Relaxed crystal structures

Tl2Fe2HfMo6O24 (P-1), relaxed in r2SCAN+U:
{"group": "P-1", "cell": {"a": 8.315, "b": 8.703, "c": 8.493, "alpha": 100.01, "beta": 99.78, "gamma": 100.65}, "sites": [["Tl", "2i", 0.1282, 0.6792, 0.6421], ["Fe", "1a", 0, 0, 0], ["Fe", "1f", 0.5, 0, 0.5], ["Hf", "1e", 0.5, 0.5, 0], ["Mo", "2i", 0.1885, 0.1382, 0.7099], ["Mo", "2i", 0.2008, 0.7066, 0.1513], ["Mo", "2i", 0.3552, 0.277, 0.3062], ["O", "2i", 0.0122, 0.1835, 0.6073], ["O", "2i", 0.0479, 0.7969, 0.0515], ["O", "2i", 0.1071, 0.5495, 0.2256], ["O", "2i", 0.1301, 0.9849, 0.8189], ["O", "2i", 0.2004, 0.1295, 0.1619], ["O", "2i", 0.2698, 0.3624, 0.4607], ["O", "2i", 0.3, 0.0572, 0.5692], ["O", "2i", 0.3155, 0.6319, 1.0026], ["O", "2i", 0.3221, 0.3094, 0.8525], ["O", "2i", 0.3493, 0.8497, 0.306], ["O", "2i", 0.4464, 0.4277, 0.2067], ["O", "2i", 0.4829, 0.8165, 0.6166]]}
